Relaxed structures from a DFT study of a neutral N atom on C's site in H-covered diamond(001)-2×1

They can include metastable forms and reference structures, such as a clean host or a free molecule. Learned potentials proposed many of the starting structures, and made any amorphous part.

A slab (C223H32N, net moment 1 μB), relaxed in r2SCAN+rVV10 with the first 48 atoms held:
256
Lattice="10.0618 0 0 0 10.0618 0 0 0 25" pbc="T T F"
H 1.184 0 6
H 3.847 0 6
H 6.215 0 6
H 8.878 0 6
H 1.184 2.515 6
H 3.847 2.515 6
H 6.215 2.515 6
H 8.878 2.515 6
H 1.184 5.031 6
H 3.847 5.031 6
H 6.215 5.031 6
H 8.878 5.031 6
H 1.184 7.546 6
H 3.847 7.546 6
H 6.215 7.546 6
H 8.878 7.546 6
C 0.8 0 7.01
C 4.231 0 7.01
C 5.831 0 7.01
C 9.262 0 7.01
C 0.8 2.515 7.01
C 4.231 2.515 7.01
C 5.831 2.515 7.01
C 9.262 2.515 7.01
C 0.8 5.031 7.01
C 4.231 5.031 7.01
C 5.831 5.031 7.01
C 9.262 5.031 7.01
C 0.8 7.546 7.01
C 4.231 7.546 7.01
C 5.831 7.546 7.01
C 9.262 7.546 7.01
C 1.258 1.258 7.785
C 3.773 1.258 7.785
C 6.289 1.258 7.785
C 8.804 1.258 7.785
C 1.258 3.773 7.785
C 3.773 3.773 7.785
C 6.289 3.773 7.785
C 8.804 3.773 7.785
C 1.258 6.289 7.785
C 3.773 6.289 7.785
C 6.289 6.289 7.785
C 8.804 6.289 7.785
C 1.258 8.804 7.785
C 3.773 8.804 7.785
C 6.289 8.804 7.785
C 8.804 8.804 7.785
C 2.516 1.258 8.623
C 7.546 1.258 8.623
C 2.516 3.773 8.623
C 7.546 3.773 8.623
C 2.516 6.289 8.624
C 7.546 6.289 8.623
C 2.516 8.804 8.624
C 7.546 8.804 8.623
C 0 1.258 8.781
C 5.031 1.258 8.782
C 0 3.773 8.781
C 5.031 3.773 8.782
C 0 6.289 8.781
C 5.031 6.289 8.782
C 0 8.804 8.781
C 5.031 8.804 8.782
C 2.516 0 9.546
C 7.546 0 9.546
C 2.516 2.515 9.546
C 7.546 2.515 9.546
C 2.516 5.031 9.546
C 7.546 5.031 9.546
C 2.516 7.546 9.547
C 7.545 7.546 9.546
C 0 0 9.633
C 5.031 0 9.633
C 0 2.515 9.633
C 5.031 2.515 9.633
C 0 5.031 9.633
C 5.031 5.031 9.633
C 0 7.546 9.633
C 5.031 7.546 9.633
C 1.271 0 10.48
C 3.763 0 10.482
C 6.299 0 10.482
C 8.792 -0.001 10.48
C 1.27 2.515 10.48
C 3.762 2.515 10.481
C 6.299 2.515 10.481
C 8.791 2.515 10.479
C 1.271 5.031 10.48
C 3.763 5.031 10.482
C 6.299 5.031 10.482
C 8.792 5.031 10.48
C 1.271 7.546 10.48
C 3.763 7.546 10.482
C 6.298 7.546 10.482
C 8.791 7.546 10.479
C 1.271 1.257 11.368
C 3.761 1.258 11.371
C 6.3 1.258 11.371
C 8.789 1.257 11.368
C 1.272 3.774 11.368
C 3.762 3.773 11.371
C 6.3 3.773 11.371
C 8.789 3.774 11.368
C 1.273 6.289 11.37
C 3.762 6.288 11.372
C 6.3 6.288 11.372
C 8.79 6.29 11.368
C 1.273 8.804 11.37
C 3.762 8.804 11.372
C 6.3 8.804 11.372
C 8.79 8.803 11.368
C 2.518 1.258 12.262
C 5.031 1.258 12.261
C 7.544 1.258 12.262
C 10.061 1.256 12.251
C 2.518 3.773 12.262
C 5.031 3.772 12.261
C 7.544 3.773 12.262
C 10.061 3.775 12.251
C 0 6.291 12.252
C 2.52 6.289 12.264
C 5.03 6.288 12.263
C 7.544 6.289 12.262
C 0 8.802 12.252
C 2.52 8.804 12.264
C 5.03 8.805 12.263
C 7.544 8.804 12.262
C 2.518 0.001 13.147
C 7.543 0 13.146
C 2.517 2.515 13.145
C 7.543 2.515 13.146
C 10.058 2.515 13.142
C 2.518 5.03 13.147
C 7.543 5.031 13.146
C 10.06 5.036 13.142
C 0.005 7.546 13.149
C 2.522 7.546 13.149
C 7.547 7.546 13.146
C 10.06 10.057 13.143
C 5.03 0.004 13.16
C 5.031 2.515 13.158
C 5.03 5.027 13.16
C 5.033 7.546 13.158
C 6.301 0.003 14.047
C 1.266 2.516 14.023
C 3.762 2.515 14.046
C 6.301 2.515 14.047
C 8.787 2.515 14.03
C 1.268 5.037 14.026
C 6.301 5.028 14.047
C 8.789 5.034 14.03
C 1.281 7.546 14.04
C 3.765 7.546 14.047
C 6.305 7.546 14.043
C 8.796 7.546 14.033
C 1.268 10.056 14.026
C 8.789 10.058 14.03
C 3.759 0.006 14.052
C 3.759 5.025 14.052
C 1.256 1.246 14.901
C 3.758 1.275 14.949
C 6.298 1.263 14.942
C 8.785 1.252 14.914
C 1.256 3.785 14.901
C 3.758 3.756 14.949
C 6.298 3.768 14.942
C 8.785 3.779 14.914
C 1.28 6.287 14.928
C 3.768 6.284 14.938
C 6.308 6.287 14.933
C 8.798 6.291 14.921
C 1.28 8.806 14.928
C 3.768 8.809 14.938
C 6.308 8.806 14.933
C 8.798 8.801 14.921
C 10.051 1.251 15.744
C 10.051 3.78 15.744
C 5.03 1.27 15.806
C 5.03 3.761 15.806
C 0.009 6.29 15.76
C 5.04 6.283 15.778
C 0.009 8.802 15.76
C 5.04 8.809 15.778
C 2.48 1.275 15.853
C 7.554 1.256 15.869
C 2.48 3.756 15.853
C 7.554 3.775 15.869
C 2.531 6.278 15.881
C 7.561 6.291 15.867
C 2.531 8.815 15.881
C 7.561 8.802 15.867
C 5.049 0.008 16.64
C 10.028 2.515 16.582
C 0.009 5.033 16.605
C 5.049 5.022 16.64
C 0.013 7.546 16.614
C 5.044 7.546 16.622
C 0.009 10.059 16.605
N 2.342 2.516 16.654
C 5.055 2.515 16.696
C 2.532 0.029 16.819
C 7.57 2.515 16.794
C 2.532 5.002 16.819
C 7.568 5.039 16.789
C 2.531 7.546 16.809
C 7.562 7.546 16.795
C 7.568 10.054 16.789
C 1.134 2.516 17.515
C 1.182 0.004 17.597
C 3.902 0.021 17.649
C 6.28 2.515 17.633
C 8.899 2.515 17.589
C 1.182 5.026 17.597
C 3.902 5.01 17.649
C 6.246 5.04 17.609
C 8.912 5.032 17.599
C 1.183 7.546 17.608
C 3.882 7.546 17.617
C 6.22 7.546 17.606
C 8.909 7.546 17.605
C 6.246 10.052 17.609
C 8.912 10.061 17.599
C 4.071 2.515 17.85
C 5.972 1.23 18.45
C 0.835 1.271 18.373
C 9.274 1.263 18.4
C 0.835 3.76 18.373
C 5.972 3.801 18.45
C 9.274 3.768 18.4
C 0.826 6.284 18.415
C 4.246 6.291 18.429
C 5.875 6.295 18.419
C 9.266 6.286 18.414
C 0.826 8.809 18.415
C 4.246 8.802 18.429
C 5.875 8.798 18.418
C 9.266 8.806 18.414
C 4.345 1.242 18.534
C 4.345 3.789 18.534
H 6.459 1.207 19.43
H 1.295 1.318 19.364
H 8.863 1.268 19.413
H 1.295 3.713 19.364
H 6.459 3.824 19.43
H 8.863 3.763 19.413
H 1.258 6.278 19.421
H 3.829 6.301 19.442
H 6.308 6.301 19.424
H 8.835 6.283 19.42
H 1.258 8.814 19.421
H 3.829 8.792 19.441
H 6.308 8.791 19.424
H 8.835 8.81 19.42
H 3.965 1.179 19.559
H 3.965 3.852 19.559

A slab (C223H32N, net moment 1 μB), relaxed in r2SCAN+rVV10 with the first 48 atoms held:
256
Lattice="10.0618 0 0 0 10.0618 0 0 0 25" pbc="T T F"
H 1.184 0 6
H 3.847 0 6
H 6.215 0 6
H 8.878 0 6
H 1.184 2.515 6
H 3.847 2.515 6
H 6.215 2.515 6
H 8.878 2.515 6
H 1.184 5.031 6
H 3.847 5.031 6
H 6.215 5.031 6
H 8.878 5.031 6
H 1.184 7.546 6
H 3.847 7.546 6
H 6.215 7.546 6
H 8.878 7.546 6
C 0.8 0 7.01
C 4.231 0 7.01
C 5.831 0 7.01
C 9.262 0 7.01
C 0.8 2.515 7.01
C 4.231 2.515 7.01
C 5.831 2.515 7.01
C 9.262 2.515 7.01
C 0.8 5.031 7.01
C 4.231 5.031 7.01
C 5.831 5.031 7.01
C 9.262 5.031 7.01
C 0.8 7.546 7.01
C 4.231 7.546 7.01
C 5.831 7.546 7.01
C 9.262 7.546 7.01
C 1.258 1.258 7.785
C 3.773 1.258 7.785
C 6.289 1.258 7.785
C 8.804 1.258 7.785
C 1.258 3.773 7.785
C 3.773 3.773 7.785
C 6.289 3.773 7.785
C 8.804 3.773 7.785
C 1.258 6.289 7.785
C 3.773 6.289 7.785
C 6.289 6.289 7.785
C 8.804 6.289 7.785
C 1.258 8.804 7.785
C 3.773 8.804 7.785
C 6.289 8.804 7.785
C 8.804 8.804 7.785
C 2.515 1.258 8.623
C 7.546 1.258 8.623
C 2.515 3.773 8.623
C 7.546 3.773 8.623
C 2.515 6.289 8.623
C 7.546 6.289 8.623
C 2.515 8.804 8.623
C 7.546 8.804 8.623
C 0 1.258 8.782
C 5.031 1.258 8.781
C 0 3.773 8.782
C 5.031 3.773 8.781
C 0 6.289 8.782
C 5.031 6.289 8.781
C 0 8.804 8.782
C 5.031 8.804 8.781
C 2.515 0 9.546
C 7.546 0 9.546
C 2.515 2.515 9.546
C 7.546 2.515 9.546
C 2.515 5.031 9.546
C 7.546 5.031 9.546
C 2.515 7.546 9.546
C 7.546 7.546 9.546
C 0 0 9.633
C 5.031 0 9.633
C 0 2.515 9.633
C 5.031 2.515 9.633
C 0 5.031 9.633
C 5.031 5.031 9.633
C 0 7.546 9.634
C 5.031 7.546 9.633
C 1.269 0 10.481
C 3.762 0 10.48
C 6.3 0 10.48
C 8.793 0 10.481
C 1.269 2.515 10.481
C 3.762 2.515 10.48
C 6.3 2.515 10.48
C 8.793 2.516 10.481
C 1.269 5.031 10.481
C 3.762 5.031 10.48
C 6.3 5.031 10.48
C 8.793 5.031 10.481
C 1.269 7.546 10.482
C 3.762 7.546 10.481
C 6.3 7.546 10.481
C 8.792 7.546 10.482
C 1.27 1.258 11.37
C 3.76 1.258 11.369
C 6.302 1.258 11.369
C 8.791 1.258 11.37
C 1.27 3.773 11.37
C 3.76 3.773 11.369
C 6.302 3.773 11.369
C 8.791 3.773 11.37
C 1.271 6.288 11.371
C 3.76 6.289 11.37
C 6.302 6.289 11.37
C 8.791 6.288 11.371
C 1.271 8.804 11.371
C 3.76 8.804 11.37
C 6.302 8.804 11.37
C 8.791 8.804 11.371
C 0 1.258 12.257
C 2.516 1.258 12.262
C 5.031 1.257 12.256
C 7.546 1.258 12.262
C 0 3.773 12.257
C 2.516 3.773 12.262
C 5.031 3.774 12.256
C 7.546 3.773 12.262
C 0 6.289 12.258
C 2.516 6.289 12.263
C 5.031 6.289 12.257
C 7.546 6.289 12.263
C 0 8.804 12.258
C 2.516 8.804 12.263
C 5.031 8.804 12.257
C 7.546 8.804 12.263
C 2.515 0.001 13.147
C 7.547 0.001 13.147
C 2.514 2.516 13.144
C 5.031 2.515 13.149
C 7.548 2.515 13.144
C 2.515 5.03 13.147
C 7.547 5.03 13.147
C 2.515 7.546 13.147
C 7.547 7.546 13.147
C 0 0 13.153
C 5.031 0 13.152
C 0 2.516 13.151
C 0 5.031 13.153
C 5.031 5.031 13.152
C 0 7.546 13.153
C 5.031 7.546 13.153
C 1.272 -0.001 14.04
C 8.79 -0.001 14.04
C 1.271 2.515 14.039
C 3.758 2.515 14.035
C 6.304 2.515 14.035
C 8.79 2.515 14.039
C 1.272 5.031 14.04
C 3.761 5.033 14.04
C 6.301 5.033 14.04
C 8.79 5.031 14.04
C 1.272 7.546 14.04
C 3.758 7.546 14.039
C 6.303 7.546 14.039
C 8.79 7.546 14.04
C 3.761 10.06 14.04
C 6.301 10.06 14.04
C 1.27 1.258 14.927
C 3.755 1.263 14.928
C 6.307 1.263 14.928
C 8.792 1.258 14.927
C 1.27 3.773 14.927
C 3.755 3.768 14.928
C 6.307 3.768 14.928
C 8.792 3.773 14.927
C 1.271 6.289 14.93
C 3.758 6.289 14.93
C 6.303 6.289 14.93
C 8.791 6.289 14.93
C 1.271 8.804 14.93
C 3.758 8.803 14.93
C 6.303 8.803 14.93
C 8.791 8.804 14.93
C 5.031 1.248 15.753
C 0 1.257 15.768
C 0 3.774 15.768
C 5.031 3.783 15.753
C 0 6.289 15.768
C 5.031 6.289 15.764
C 0 8.804 15.768
C 5.031 8.804 15.763
C 2.513 1.256 15.874
C 7.549 1.256 15.874
C 2.513 3.775 15.874
C 7.549 3.775 15.874
C 2.515 6.29 15.876
C 7.547 6.29 15.876
C 2.515 8.803 15.876
C 7.547 8.803 15.876
C 0 -0.001 16.619
C 5.031 0.001 16.621
C 0 2.515 16.618
N 5.031 2.516 16.602
C 0 5.032 16.619
C 5.031 5.031 16.621
C 0 7.546 16.619
C 5.031 7.546 16.622
C 2.513 -0.001 16.802
C 7.549 -0.001 16.802
C 2.515 2.516 16.79
C 7.546 2.515 16.79
C 2.513 5.032 16.802
C 7.549 5.032 16.802
C 2.514 7.546 16.805
C 7.547 7.546 16.805
C 1.166 0 17.612
C 3.861 -0.001 17.607
C 6.2 -0.001 17.607
C 8.896 0 17.612
C 1.168 2.515 17.616
C 3.86 2.515 17.607
C 6.202 2.515 17.607
C 8.894 2.515 17.616
C 1.166 5.031 17.612
C 3.861 5.032 17.607
C 6.2 5.032 17.607
C 8.896 5.031 17.612
C 1.166 7.546 17.612
C 3.863 7.546 17.612
C 6.199 7.546 17.612
C 8.895 7.546 17.612
C 0.811 1.256 18.425
C 4.225 1.262 18.405
C 5.836 1.262 18.405
C 9.25 1.257 18.425
C 0.811 3.774 18.425
C 4.225 3.769 18.405
C 5.836 3.769 18.405
C 9.251 3.774 18.425
C 0.811 6.289 18.424
C 4.221 6.287 18.424
C 5.841 6.287 18.424
C 9.251 6.289 18.424
C 0.811 8.804 18.424
C 4.221 8.806 18.424
C 5.841 8.806 18.424
C 9.251 8.804 18.424
H 1.234 1.256 19.435
H 3.8 1.295 19.414
H 6.262 1.295 19.414
H 8.827 1.257 19.435
H 3.8 3.736 19.414
H 6.262 3.736 19.414
H 1.234 3.774 19.435
H 8.828 3.774 19.435
H 1.237 6.287 19.432
H 3.794 6.28 19.432
H 6.268 6.281 19.432
H 8.825 6.287 19.432
H 1.237 8.806 19.432
H 3.794 8.813 19.431
H 6.267 8.812 19.431
H 8.825 8.805 19.432

A slab (C223H32N, net moment 1 μB), relaxed in r2SCAN+rVV10 with the first 48 atoms held:
256
Lattice="10.0618 0 0 0 10.0618 0 0 0 25" pbc="T T F"
H 1.184 0 6
H 3.847 0 6
H 6.215 0 6
H 8.878 0 6
H 1.184 2.515 6
H 3.847 2.515 6
H 6.215 2.515 6
H 8.878 2.515 6
H 1.184 5.031 6
H 3.847 5.031 6
H 6.215 5.031 6
H 8.878 5.031 6
H 1.184 7.546 6
H 3.847 7.546 6
H 6.215 7.546 6
H 8.878 7.546 6
C 0.8 0 7.01
C 4.231 0 7.01
C 5.831 0 7.01
C 9.262 0 7.01
C 0.8 2.515 7.01
C 4.231 2.515 7.01
C 5.831 2.515 7.01
C 9.262 2.515 7.01
C 0.8 5.031 7.01
C 4.231 5.031 7.01
C 5.831 5.031 7.01
C 9.262 5.031 7.01
C 0.8 7.546 7.01
C 4.231 7.546 7.01
C 5.831 7.546 7.01
C 9.262 7.546 7.01
C 1.258 1.258 7.785
C 3.773 1.258 7.785
C 6.289 1.258 7.785
C 8.804 1.258 7.785
C 1.258 3.773 7.785
C 3.773 3.773 7.785
C 6.289 3.773 7.785
C 8.804 3.773 7.785
C 1.258 6.289 7.785
C 3.773 6.289 7.785
C 6.289 6.289 7.785
C 8.804 6.289 7.785
C 1.258 8.804 7.785
C 3.773 8.804 7.785
C 6.289 8.804 7.785
C 8.804 8.804 7.785
C 2.515 1.258 8.624
C 7.546 1.258 8.623
C 2.515 3.773 8.624
C 7.546 3.773 8.623
C 2.515 6.289 8.624
C 7.546 6.289 8.623
C 2.515 8.804 8.624
C 7.546 8.804 8.623
C 0.001 1.258 8.781
C 5.03 1.258 8.781
C 0.001 3.773 8.781
C 5.03 3.773 8.781
C 0.001 6.289 8.782
C 5.03 6.289 8.781
C 0.001 8.804 8.782
C 5.03 8.804 8.781
C 2.515 0 9.547
C 7.546 0 9.546
C 2.515 2.515 9.547
C 7.547 2.515 9.546
C 2.515 5.031 9.547
C 7.546 5.031 9.546
C 2.515 7.546 9.547
C 7.547 7.546 9.546
C 0.001 0 9.633
C 5.03 0 9.633
C 0.001 2.515 9.633
C 5.03 2.515 9.633
C 0.001 5.031 9.633
C 5.03 5.031 9.633
C 0.001 7.546 9.633
C 5.03 7.546 9.633
C 1.27 0 10.482
C 3.761 0 10.481
C 6.299 0 10.48
C 8.794 0 10.48
C 1.27 2.515 10.482
C 3.761 2.515 10.481
C 6.3 2.515 10.479
C 8.794 2.515 10.48
C 1.27 5.031 10.482
C 3.761 5.031 10.481
C 6.299 5.031 10.48
C 8.794 5.031 10.48
C 1.27 7.546 10.482
C 3.76 7.546 10.482
C 6.299 7.546 10.48
C 8.794 7.546 10.48
C 1.271 1.258 11.371
C 3.759 1.258 11.371
C 6.301 1.257 11.368
C 8.793 1.257 11.368
C 1.271 3.773 11.371
C 3.759 3.773 11.371
C 6.301 3.773 11.368
C 8.793 3.774 11.368
C 1.271 6.288 11.372
C 3.759 6.288 11.371
C 6.3 6.289 11.369
C 8.793 6.289 11.369
C 1.271 8.805 11.372
C 3.759 8.804 11.371
C 6.3 8.804 11.369
C 8.793 8.803 11.369
C 0.001 1.258 12.258
C 2.515 1.258 12.265
C 5.029 1.258 12.256
C 7.548 1.257 12.257
C 0.001 3.773 12.258
C 2.515 3.772 12.265
C 5.029 3.773 12.256
C 7.548 3.774 12.257
C 0.001 6.288 12.259
C 2.516 6.287 12.266
C 5.028 6.289 12.258
C 7.547 6.29 12.258
C 0.001 8.804 12.259
C 2.516 8.805 12.266
C 5.028 8.804 12.258
C 7.547 8.803 12.258
C 5.03 2.515 13.149
C 7.549 2.515 13.137
C 7.548 5.034 13.138
C 2.514 7.546 13.149
C 7.545 7.546 13.144
C 7.548 10.058 13.138
C 0.001 0.001 13.154
C 2.516 0.004 13.152
C 5.03 0 13.152
C 0.001 2.515 13.154
C 2.514 2.515 13.15
C 0.001 5.03 13.154
C 2.516 5.027 13.152
C 5.03 5.031 13.152
C -0.001 7.546 13.154
C 5.028 7.546 13.153
C 1.273 0.003 14.047
C 3.76 0.005 14.048
C 1.273 2.515 14.047
C 3.756 2.515 14.043
C 6.307 2.515 14.025
C 8.789 2.515 14.034
C 1.273 5.028 14.047
C 3.76 5.026 14.048
C 6.306 5.036 14.027
C 8.789 5.032 14.035
C 1.27 7.546 14.042
C 3.756 7.546 14.042
C 6.299 7.546 14.038
C 8.787 7.546 14.038
C 6.306 10.057 14.027
C 8.789 10.06 14.035
C 6.312 1.248 14.905
C 1.273 1.263 14.941
C 3.76 1.272 14.943
C 8.788 1.255 14.921
C 1.273 3.768 14.941
C 3.76 3.759 14.943
C 6.312 3.783 14.905
C 8.788 3.776 14.921
C 1.269 6.288 14.932
C 3.755 6.286 14.932
C 6.299 6.288 14.925
C 8.786 6.289 14.926
C 1.269 8.805 14.932
C 3.755 8.807 14.932
C 6.299 8.805 14.925
C 8.786 8.804 14.926
C 5.053 1.276 15.747
C 5.053 3.755 15.747
C 10.052 1.258 15.765
C 10.052 3.773 15.765
C 5.027 6.28 15.765
C 10.056 6.288 15.766
C 5.027 8.813 15.765
C 10.056 8.804 15.766
C 2.518 1.267 15.906
C 7.545 1.255 15.862
C 2.518 3.764 15.906
C 7.545 3.776 15.862
C 2.51 6.286 15.88
C 7.54 6.289 15.871
C 2.51 8.806 15.88
C 7.54 8.804 15.871
N 5.135 2.515 16.511
C 5.023 0.02 16.62
C 10.051 0 16.617
C 10.028 2.515 16.614
C 5.023 5.011 16.62
C 10.051 5.031 16.617
C 5.027 7.546 16.616
C 10.055 7.546 16.617
C 2.507 0.003 16.811
C 7.537 0.001 16.794
C 7.536 2.515 16.783
C 2.507 5.028 16.811
C 7.537 5.03 16.794
C 2.509 7.546 16.803
C 7.54 7.546 16.797
C 2.478 2.516 16.868
C 6.157 2.515 17.547
C 1.152 0.003 17.614
C 3.851 0.01 17.615
C 6.187 0.01 17.605
C 1.109 2.515 17.599
C 8.862 2.515 17.604
C 1.152 5.028 17.614
C 3.851 5.021 17.615
C 6.187 5.021 17.605
C 8.878 5.033 17.604
C 1.159 7.546 17.612
C 3.859 7.546 17.605
C 6.194 7.546 17.608
C 8.884 7.546 17.606
C 8.878 10.06 17.604
C 3.546 2.516 17.987
C 0.777 1.262 18.419
C 5.819 1.282 18.384
C 9.222 1.255 18.416
C 5.819 3.749 18.384
C 0.777 3.769 18.419
C 9.222 3.776 18.416
C 0.798 6.287 18.421
C 4.213 6.289 18.412
C 5.834 6.283 18.417
C 9.236 6.289 18.417
C 0.798 8.805 18.421
C 4.213 8.804 18.412
C 5.834 8.81 18.416
C 9.236 8.803 18.416
C 4.186 1.245 18.484
C 4.186 3.786 18.484
H 1.216 1.28 19.421
H 6.292 1.336 19.369
H 8.787 1.252 19.42
H 6.292 3.695 19.369
H 1.216 3.751 19.421
H 8.787 3.779 19.42
H 1.224 6.286 19.43
H 3.782 6.29 19.418
H 6.263 6.28 19.424
H 8.803 6.29 19.422
H 1.224 8.807 19.43
H 3.782 8.803 19.418
H 6.263 8.813 19.424
H 8.803 8.803 19.422
H 3.915 1.056 19.534
H 3.915 3.975 19.534

A slab (C223H32N, net moment 1 μB), relaxed in r2SCAN+rVV10 with the first 48 atoms held:
256
Lattice="10.0618 0 0 0 10.0618 0 0 0 25" pbc="T T F"
H 1.184 0 6
H 3.847 0 6
H 6.215 0 6
H 8.878 0 6
H 1.184 2.515 6
H 3.847 2.515 6
H 6.215 2.515 6
H 8.878 2.515 6
H 1.184 5.031 6
H 3.847 5.031 6
H 6.215 5.031 6
H 8.878 5.031 6
H 1.184 7.546 6
H 3.847 7.546 6
H 6.215 7.546 6
H 8.878 7.546 6
C 0.8 0 7.01
C 4.231 0 7.01
C 5.831 0 7.01
C 9.262 0 7.01
C 0.8 2.515 7.01
C 4.231 2.515 7.01
C 5.831 2.515 7.01
C 9.262 2.515 7.01
C 0.8 5.031 7.01
C 4.231 5.031 7.01
C 5.831 5.031 7.01
C 9.262 5.031 7.01
C 0.8 7.546 7.01
C 4.231 7.546 7.01
C 5.831 7.546 7.01
C 9.262 7.546 7.01
C 1.258 1.258 7.785
C 3.773 1.258 7.785
C 6.289 1.258 7.785
C 8.804 1.258 7.785
C 1.258 3.773 7.785
C 3.773 3.773 7.785
C 6.289 3.773 7.785
C 8.804 3.773 7.785
C 1.258 6.289 7.785
C 3.773 6.289 7.785
C 6.289 6.289 7.785
C 8.804 6.289 7.785
C 1.258 8.804 7.785
C 3.773 8.804 7.785
C 6.289 8.804 7.785
C 8.804 8.804 7.785
C 2.515 1.258 8.623
C 7.546 1.258 8.623
C 2.515 3.773 8.623
C 7.546 3.773 8.623
C 2.515 6.289 8.623
C 7.546 6.289 8.623
C 2.515 8.804 8.623
C 7.546 8.804 8.624
C 0 1.258 8.781
C 5.031 1.258 8.781
C 0 3.773 8.781
C 5.031 3.773 8.781
C 0 6.289 8.781
C 5.031 6.289 8.781
C 0 8.804 8.782
C 5.031 8.804 8.782
C 2.515 0 9.546
C 7.546 0 9.547
C 2.515 2.515 9.546
C 7.546 2.515 9.546
C 2.515 5.031 9.546
C 7.546 5.031 9.546
C 2.515 7.546 9.546
C 7.546 7.546 9.547
C 0 0 9.633
C 5.031 0 9.633
C 0 2.515 9.633
C 5.031 2.515 9.633
C 0 5.031 9.633
C 5.031 5.031 9.633
C 0 7.546 9.633
C 5.031 7.546 9.633
C 1.269 0 10.48
C 3.762 0 10.48
C 6.3 0 10.481
C 8.793 0 10.481
C 1.269 2.515 10.48
C 3.762 2.515 10.48
C 6.3 2.515 10.481
C 8.793 2.515 10.481
C 1.269 5.031 10.48
C 3.762 5.031 10.48
C 6.3 5.031 10.481
C 8.793 5.031 10.481
C 1.269 7.547 10.481
C 3.762 7.547 10.481
C 6.3 7.546 10.481
C 8.793 7.546 10.481
C 1.27 1.258 11.37
C 3.76 1.258 11.37
C 6.301 1.258 11.371
C 8.791 1.258 11.371
C 1.27 3.773 11.369
C 3.761 3.773 11.369
C 6.302 3.773 11.369
C 8.791 3.773 11.37
C 1.27 6.289 11.37
C 3.761 6.289 11.37
C 6.302 6.288 11.371
C 8.791 6.288 11.371
C 1.27 8.804 11.37
C 3.761 8.804 11.37
C 6.302 8.804 11.371
C 8.791 8.804 11.371
C 0.001 1.257 12.259
C 2.515 1.256 12.261
C 5.03 1.257 12.259
C 7.546 1.257 12.263
C 0 3.773 12.257
C 2.515 3.773 12.26
C 5.031 3.773 12.257
C 7.546 3.773 12.262
C 0.001 6.289 12.259
C 2.515 6.29 12.261
C 5.03 6.289 12.259
C 7.546 6.289 12.263
C 0 8.804 12.258
C 2.515 8.804 12.261
C 5.031 8.804 12.258
C 7.546 8.804 12.263
C 2.515 -0.001 13.145
C 7.546 0 13.147
C 2.515 2.515 13.142
C 7.546 2.516 13.146
C 2.515 5.031 13.142
C 7.546 5.031 13.146
C 2.515 7.547 13.146
C 7.546 7.547 13.147
C -0.001 0 13.153
C 5.031 0 13.153
C 5.033 2.518 13.153
C 10.059 2.518 13.153
C 5.033 5.029 13.153
C 10.059 5.029 13.153
C -0.001 7.547 13.153
C 5.031 7.547 13.153
C 6.304 -0.001 14.04
C 8.789 -0.001 14.04
C 1.278 2.511 14.039
C 3.753 2.511 14.039
C 6.304 2.515 14.04
C 8.789 2.515 14.04
C 1.278 5.035 14.04
C 3.753 5.035 14.04
C 6.304 5.032 14.04
C 8.789 5.032 14.04
C 1.273 7.548 14.038
C 3.758 7.548 14.038
C 6.304 7.547 14.04
C 8.789 7.547 14.04
C 1.272 10.061 14.038
C 3.758 10.06 14.038
C 1.27 1.256 14.929
C 3.761 1.256 14.929
C 6.304 1.257 14.929
C 8.789 1.257 14.93
C 1.256 3.773 14.913
C 3.775 3.773 14.913
C 6.303 3.773 14.926
C 8.79 3.773 14.926
C 1.27 6.291 14.929
C 3.761 6.291 14.929
C 6.304 6.29 14.93
C 8.789 6.29 14.929
C 1.271 8.804 14.929
C 3.76 8.804 14.929
C 6.303 8.804 14.93
C 8.789 8.804 14.93
C 5.032 1.256 15.766
C 10.061 1.256 15.766
C 0.002 3.773 15.77
C 5.029 3.773 15.77
C 5.032 6.291 15.766
C 10.061 6.291 15.766
C 0 8.804 15.767
C 5.031 8.804 15.767
C 2.515 1.258 15.869
C 7.546 1.257 15.878
N 2.515 3.773 15.871
C 7.546 3.773 15.879
C 2.515 6.288 15.869
C 7.546 6.289 15.878
C 2.515 8.804 15.873
C 7.546 8.804 15.878
C 0 2.513 16.615
C 5.031 2.513 16.615
C 0 5.033 16.615
C 5.031 5.033 16.615
C 0 7.548 16.618
C 5.031 7.548 16.618
C 0 10.061 16.618
C 5.031 10.061 16.618
C 7.546 0 16.806
C 2.515 2.498 16.812
C 7.546 2.515 16.804
C 2.515 5.048 16.813
C 7.546 5.031 16.804
C 2.515 7.548 16.806
C 7.546 7.546 16.806
C 2.515 10.061 16.806
C 6.196 0 17.612
C 8.897 0 17.612
C 1.165 2.52 17.605
C 3.866 2.52 17.606
C 6.195 2.516 17.611
C 8.897 2.516 17.611
C 1.165 5.026 17.606
C 3.866 5.026 17.606
C 6.195 5.03 17.611
C 8.897 5.03 17.611
C 1.168 7.548 17.61
C 3.863 7.548 17.61
C 6.196 7.546 17.612
C 8.897 7.546 17.612
C 1.168 10.061 17.61
C 3.863 10.061 17.61
C 0.817 1.257 18.419
C 4.213 1.257 18.419
C 5.836 1.259 18.422
C 9.257 1.259 18.422
C 0.814 3.773 18.422
C 4.217 3.773 18.422
C 5.837 3.773 18.422
C 9.256 3.773 18.422
C 0.817 6.289 18.419
C 4.213 6.289 18.419
C 5.836 6.287 18.422
C 9.257 6.287 18.422
C 0.812 8.804 18.424
C 4.218 8.804 18.424
C 5.839 8.804 18.424
C 9.253 8.804 18.424
H 1.247 1.265 19.425
H 3.784 1.265 19.425
H 6.255 1.263 19.432
H 8.837 1.263 19.432
H 1.245 3.773 19.427
H 3.786 3.773 19.427
H 6.258 3.773 19.432
H 8.835 3.773 19.432
H 1.247 6.281 19.425
H 3.784 6.281 19.426
H 6.255 6.284 19.432
H 8.837 6.283 19.432
H 1.24 8.804 19.431
H 3.791 8.805 19.431
H 6.264 8.804 19.433
H 8.829 8.804 19.433
